Relaxed structures: Ba4Zn4N

In Ba4Zn4N, one Ba atom in 16 was replaced by K, Rb or Sr. All runs used one cell of 36 atoms, in which the atoms and the lattice relaxed.

Ba4Zn4N (I4/mmm), relaxed in r2SCAN:
{"group": "I4/mmm", "cell": {"a": 7.918, "c": 8.672}, "sites": [["Ba", "8h", 0.2482, 0.2482, 0], ["N", "2a", 0, 0, 0], ["Zn", "4d", 0, 0.5, 0.25], ["Zn", "4e", 0, 0, 0.2256]]}

Ba4Zn4N (I4/mmm), relaxed in PBEsol:
{"group": "I4/mmm", "cell": {"a": 7.743, "c": 8.539}, "sites": [["Ba", "8h", 0.2491, 0.2491, 0], ["N", "2a", 0, 0, 0], ["Zn", "4d", 0, 0.5, 0.25], ["Zn", "4e", 0, 0, 0.2294]]}

Ba4Zn4N (I4/mmm), relaxed in HSE06:
{"group": "I4/mmm", "cell": {"a": 7.971, "c": 8.771}, "sites": [["Ba", "8h", 0.246, 0.246, 0], ["N", "2a", 0, 0, 0], ["Zn", "4d", 0, 0.5, 0.25], ["Zn", "4e", 0, 0, 0.2255]]}

Ba4Zn4N (I4/mmm), relaxed in HSE03:
{"group": "I4/mmm", "cell": {"a": 7.975, "c": 8.771}, "sites": [["Ba", "8h", 0.2459, 0.2459, 0], ["N", "2a", 0, 0, 0], ["Zn", "4d", 0, 0.5, 0.25], ["Zn", "4e", 0, 0, 0.2258]]}

K substituting for Ba in Ba4Zn4N (I4/mmm), 1 in 16, relaxed in r2SCAN:
{"group": "Imm2", "cell": {"a": 11.196, "b": 17.369, "c": 11.207}, "sites": [["Ba", "2a", 0, 0, 0.2555], ["Ba", "2b", 0, 0.5, 0.2482], ["Ba", "2b", 0, 0.5, 0.7524], ["Ba", "4c", 0.2433, 0, 0.9958], ["Ba", "4c", 0.2492, 0.5, 0.0023], ["Ba", "4d", 0, 0.2477, 0.7473], ["Ba", "4d", 0, 0.2496, 0.25], ["Ba", "8e", 0.2484, 0.2499, 0.4995], ["K", "2a", 0, 0, 0.7472], ["N", "2a", 0, 0, 0.0157], ["N", "2b", 0, 0.5, 0.9999], ["N", "4d", 0, 0.25, 0.5008], ["Zn", "4d", 0, 0.1115, 0.003], ["Zn", "4d", 0, 0.1379, 0.4921], ["Zn", "4d", 0, 0.3626, 0.4985], ["Zn", "4d", 0, 0.3874, 0.9993], ["Zn", "8e", 0.2427, 0.3713, 0.25], ["Zn", "8e", 0.2485, 0.3734, 0.7512]]}

K substituting for Ba in Ba4Zn4N (I4/mmm), 1 in 16, relaxed in PBEsol:
{"group": "Imm2", "cell": {"a": 10.945, "b": 17.119, "c": 10.957}, "sites": [["Ba", "2a", 0, 0, 0.7429], ["Ba", "2b", 0, 0.5, 0.2487], ["Ba", "2b", 0, 0.5, 0.7505], ["Ba", "4c", 0.2439, 0, 0.0051], ["Ba", "4c", 0.2495, 0.5, 0.9986], ["Ba", "4d", 0, 0.248, 0.2515], ["Ba", "4d", 0, 0.2496, 0.7506], ["Ba", "8e", 0.2492, 0.25, 0.5008], ["K", "2a", 0, 0, 0.2539], ["N", "2a", 0, 0, 0.9829], ["N", "2b", 0, 0.5, 0.9996], ["N", "4d", 0, 0.2503, 0.4984], ["Zn", "4d", 0, 0.1134, 0.9954], ["Zn", "4d", 0, 0.1363, 0.507], ["Zn", "4d", 0, 0.3647, 0.5012], ["Zn", "4d", 0, 0.3855, 0.0002], ["Zn", "8e", 0.2428, 0.3716, 0.7509], ["Zn", "8e", 0.2491, 0.374, 0.2498]]}

K substituting for Ba in Ba4Zn4N (I4/mmm), 1 in 16, relaxed in HSE06:
{"group": "Imm2", "cell": {"a": 11.268, "b": 17.592, "c": 11.288}, "sites": [["Ba", "2a", 0, 0, 0.745], ["Ba", "2b", 0, 0.5, 0.2454], ["Ba", "2b", 0, 0.5, 0.7543], ["Ba", "4c", 0.2402, 0, 0.0038], ["Ba", "4c", 0.2463, 0.5, 0.9982], ["Ba", "4d", 0, 0.2478, 0.2554], ["Ba", "4d", 0, 0.25, 0.7478], ["Ba", "8e", 0.2463, 0.2499, 0.5008], ["K", "2a", 0, 0, 0.2533], ["N", "2a", 0, 0, 0.9813], ["N", "2b", 0, 0.5, 0.0005], ["N", "4d", 0, 0.25, 0.499], ["Zn", "4d", 0, 0.1113, 0.995], ["Zn", "4d", 0, 0.1381, 0.5087], ["Zn", "4d", 0, 0.3625, 0.5013], ["Zn", "4d", 0, 0.3875, 0.0008], ["Zn", "8e", 0.2421, 0.3712, 0.7502], ["Zn", "8e", 0.2485, 0.373, 0.2492]]}

K substituting for Ba in Ba4Zn4N (I4/mmm), 1 in 16, relaxed in HSE03:
{"group": "Imm2", "cell": {"a": 11.273, "b": 17.591, "c": 11.292}, "sites": [["Ba", "2a", 0, 0, 0.7452], ["Ba", "2b", 0, 0.5, 0.2455], ["Ba", "2b", 0, 0.5, 0.7541], ["Ba", "4c", 0.2401, 0, 0.0039], ["Ba", "4c", 0.2462, 0.5, 0.9983], ["Ba", "4d", 0, 0.2479, 0.2553], ["Ba", "4d", 0, 0.2501, 0.7477], ["Ba", "8e", 0.2462, 0.2499, 0.5008], ["K", "2a", 0, 0, 0.2533], ["N", "2a", 0, 0, 0.9812], ["N", "2b", 0, 0.5, 0.0004], ["N", "4d", 0, 0.2501, 0.4989], ["Zn", "4d", 0, 0.1114, 0.9951], ["Zn", "4d", 0, 0.138, 0.5085], ["Zn", "4d", 0, 0.3627, 0.5011], ["Zn", "4d", 0, 0.3873, 0.0007], ["Zn", "8e", 0.2426, 0.3714, 0.7503], ["Zn", "8e", 0.2487, 0.3733, 0.2493]]}

Rb substituting for Ba in Ba4Zn4N (I4/mmm), 1 in 16, relaxed in r2SCAN:
{"group": "Imm2", "cell": {"a": 11.215, "b": 17.385, "c": 11.245}, "sites": [["Ba", "2a", 0, 0, 0.7418], ["Ba", "2b", 0, 0.5, 0.2475], ["Ba", "2b", 0, 0.5, 0.7519], ["Ba", "4c", 0.243, 0, 0.0034], ["Ba", "4c", 0.2476, 0.5, 0.9985], ["Ba", "4d", 0, 0.2477, 0.2537], ["Ba", "4d", 0, 0.2501, 0.7507], ["Ba", "8e", 0.2484, 0.25, 0.5008], ["N", "2a", 0, 0, 0.9791], ["N", "2b", 0, 0.5, 0.0009], ["N", "4d", 0, 0.2505, 0.499], ["Rb", "2a", 0, 0, 0.2567], ["Zn", "4d", 0, 0.1114, 0.9918], ["Zn", "4d", 0, 0.1388, 0.5106], ["Zn", "4d", 0, 0.3629, 0.5025], ["Zn", "4d", 0, 0.3873, 0.0003], ["Zn", "8e", 0.2398, 0.3702, 0.7504], ["Zn", "8e", 0.2491, 0.3729, 0.2491]]}

Rb substituting for Ba in Ba4Zn4N (I4/mmm), 1 in 16, relaxed in PBEsol:
{"group": "Imm2", "cell": {"a": 10.96, "b": 17.134, "c": 10.992}, "sites": [["Ba", "2a", 0, 0, 0.2593], ["Ba", "2b", 0, 0.5, 0.2491], ["Ba", "2b", 0, 0.5, 0.7514], ["Ba", "4c", 0.2436, 0, 0.9955], ["Ba", "4c", 0.2485, 0.5, 0.0009], ["Ba", "4d", 0, 0.2478, 0.7475], ["Ba", "4d", 0, 0.2501, 0.2489], ["Ba", "8e", 0.2492, 0.2502, 0.4991], ["N", "2a", 0, 0, 0.0217], ["N", "2b", 0, 0.5, 0.9996], ["N", "4d", 0, 0.2508, 0.5017], ["Rb", "2a", 0, 0, 0.7427], ["Zn", "4d", 0, 0.1134, 0.0089], ["Zn", "4d", 0, 0.1372, 0.49], ["Zn", "4d", 0, 0.3649, 0.4978], ["Zn", "4d", 0, 0.3855, 0.9997], ["Zn", "8e", 0.2402, 0.3708, 0.2491], ["Zn", "8e", 0.2497, 0.3736, 0.7504]]}

Rb substituting for Ba in Ba4Zn4N (I4/mmm), 1 in 16, relaxed in HSE06:
{"group": "Imm2", "cell": {"a": 11.289, "b": 17.61, "c": 11.326}, "sites": [["Ba", "2a", 0, 0, 0.7425], ["Ba", "2b", 0, 0.5, 0.2455], ["Ba", "2b", 0, 0.5, 0.7543], ["Ba", "4c", 0.2398, 0, 0.0027], ["Ba", "4c", 0.2445, 0.5, 0.9991], ["Ba", "4d", 0, 0.2479, 0.2564], ["Ba", "4d", 0, 0.2504, 0.7484], ["Ba", "8e", 0.2463, 0.25, 0.5011], ["N", "2a", 0, 0, 0.9765], ["N", "2b", 0, 0.5, 0.0015], ["N", "4d", 0, 0.2505, 0.4989], ["Rb", "2a", 0, 0, 0.2569], ["Zn", "4d", 0, 0.1112, 0.9902], ["Zn", "4d", 0, 0.139, 0.5109], ["Zn", "4d", 0, 0.3627, 0.5025], ["Zn", "4d", 0, 0.3874, 0.0006], ["Zn", "8e", 0.2397, 0.3703, 0.7506], ["Zn", "8e", 0.2491, 0.3726, 0.2492]]}

Rb substituting for Ba in Ba4Zn4N (I4/mmm), 1 in 16, relaxed in HSE03:
{"group": "Imm2", "cell": {"a": 11.294, "b": 17.61, "c": 11.33}, "sites": [["Ba", "2a", 0, 0, 0.2573], ["Ba", "2b", 0, 0.5, 0.2458], ["Ba", "2b", 0, 0.5, 0.7544], ["Ba", "4c", 0.2397, 0, 0.9971], ["Ba", "4c", 0.2445, 0.5, 0.0009], ["Ba", "4d", 0, 0.248, 0.7436], ["Ba", "4d", 0, 0.2504, 0.2518], ["Ba", "8e", 0.2462, 0.2501, 0.4989], ["N", "2a", 0, 0, 0.0236], ["N", "2b", 0, 0.5, 0.9986], ["N", "4d", 0, 0.2506, 0.5013], ["Rb", "2a", 0, 0, 0.7431], ["Zn", "4d", 0, 0.1114, 0.0096], ["Zn", "4d", 0, 0.1389, 0.4893], ["Zn", "4d", 0, 0.3629, 0.4977], ["Zn", "4d", 0, 0.3873, 0.9995], ["Zn", "8e", 0.24, 0.3706, 0.2493], ["Zn", "8e", 0.2492, 0.3729, 0.7507]]}

Sr substituting for Ba in Ba4Zn4N (I4/mmm), 1 in 16, relaxed in r2SCAN:
{"group": "Imm2", "cell": {"a": 11.169, "b": 17.299, "c": 11.16}, "sites": [["Ba", "2a", 0, 0, 0.2435], ["Ba", "2b", 0, 0.5, 0.2491], ["Ba", "2b", 0, 0.5, 0.7523], ["Ba", "4c", 0.2483, 0, 0.9984], ["Ba", "4c", 0.2498, 0, 0.5008], ["Ba", "4d", 0, 0.2494, 0.253], ["Ba", "4d", 0, 0.2507, 0.7501], ["Ba", "8e", 0.2482, 0.2498, 0.5001], ["N", "2a", 0, 0, 0.9906], ["N", "2b", 0, 0.5, 0.0019], ["N", "4d", 0, 0.2493, 0.5011], ["Sr", "2a", 0, 0, 0.7561], ["Zn", "4d", 0, 0.113, 0.9929], ["Zn", "4d", 0, 0.1359, 0.5055], ["Zn", "4d", 0, 0.3625, 0.5024], ["Zn", "4d", 0, 0.3872, 0.0013], ["Zn", "8e", 0.2443, 0.123, 0.7493], ["Zn", "8e", 0.2498, 0.3763, 0.7495]]}

Sr substituting for Ba in Ba4Zn4N (I4/mmm), 1 in 16, relaxed in PBEsol:
{"group": "Imm2", "cell": {"a": 10.93, "b": 17.043, "c": 10.91}, "sites": [["Ba", "2a", 0, 0, 0.2452], ["Ba", "2b", 0, 0.5, 0.2502], ["Ba", "2b", 0, 0.5, 0.7515], ["Ba", "4c", 0.249, 0, 0.9985], ["Ba", "4c", 0.2498, 0, 0.5002], ["Ba", "4d", 0, 0.2492, 0.2519], ["Ba", "4d", 0, 0.2509, 0.7512], ["Ba", "8e", 0.2489, 0.2498, 0.4997], ["N", "2a", 0, 0, 0.9913], ["N", "2b", 0, 0.5, 0.0019], ["N", "4d", 0, 0.2491, 0.5011], ["Sr", "2a", 0, 0, 0.7547], ["Zn", "4d", 0, 0.1148, 0.9941], ["Zn", "4d", 0, 0.1339, 0.5065], ["Zn", "4d", 0, 0.3643, 0.5026], ["Zn", "4d", 0, 0.3853, 0.0018], ["Zn", "8e", 0.2449, 0.1236, 0.7488], ["Zn", "8e", 0.2496, 0.3759, 0.7488]]}

Sr substituting for Ba in Ba4Zn4N (I4/mmm), 1 in 16, relaxed in HSE06:
{"group": "Imm2", "cell": {"a": 11.239, "b": 17.502, "c": 11.239}, "sites": [["Ba", "2a", 0, 0, 0.2414], ["Ba", "2b", 0, 0.5, 0.2462], ["Ba", "2b", 0, 0.5, 0.7549], ["Ba", "4c", 0.2461, 0, 0.9984], ["Ba", "4c", 0.2483, 0.5, 0.0012], ["Ba", "4d", 0, 0.2496, 0.2549], ["Ba", "4d", 0, 0.2505, 0.7475], ["Ba", "8e", 0.2459, 0.2498, 0.5003], ["N", "2a", 0, 0, 0.9911], ["N", "2b", 0, 0.5, 0.0018], ["N", "4d", 0, 0.2494, 0.5008], ["Sr", "2a", 0, 0, 0.7588], ["Zn", "4d", 0, 0.113, 0.9937], ["Zn", "4d", 0, 0.1361, 0.5036], ["Zn", "4d", 0, 0.3626, 0.5024], ["Zn", "4d", 0, 0.3872, 0.001], ["Zn", "8e", 0.2452, 0.1233, 0.7496], ["Zn", "8e", 0.25, 0.3763, 0.7497]]}

Sr substituting for Ba in Ba4Zn4N (I4/mmm), 1 in 16, relaxed in HSE03:
{"group": "Imm2", "cell": {"a": 11.245, "b": 17.504, "c": 11.242}, "sites": [["Ba", "2a", 0, 0, 0.7586], ["Ba", "2b", 0, 0.5, 0.245], ["Ba", "2b", 0, 0.5, 0.7538], ["Ba", "4c", 0.2461, 0, 0.0015], ["Ba", "4c", 0.2482, 0.5, 0.9988], ["Ba", "4d", 0, 0.2496, 0.7451], ["Ba", "4d", 0, 0.2505, 0.2525], ["Ba", "8e", 0.2459, 0.2498, 0.4997], ["N", "2a", 0, 0, 0.009], ["N", "2b", 0, 0.5, 0.9983], ["N", "4d", 0, 0.2494, 0.4992], ["Sr", "2a", 0, 0, 0.2411], ["Zn", "4d", 0, 0.1131, 0.0062], ["Zn", "4d", 0, 0.1359, 0.4963], ["Zn", "4d", 0, 0.3627, 0.4978], ["Zn", "4d", 0, 0.3871, 0.999], ["Zn", "8e", 0.2453, 0.1235, 0.2503], ["Zn", "8e", 0.25, 0.3761, 0.2503]]}
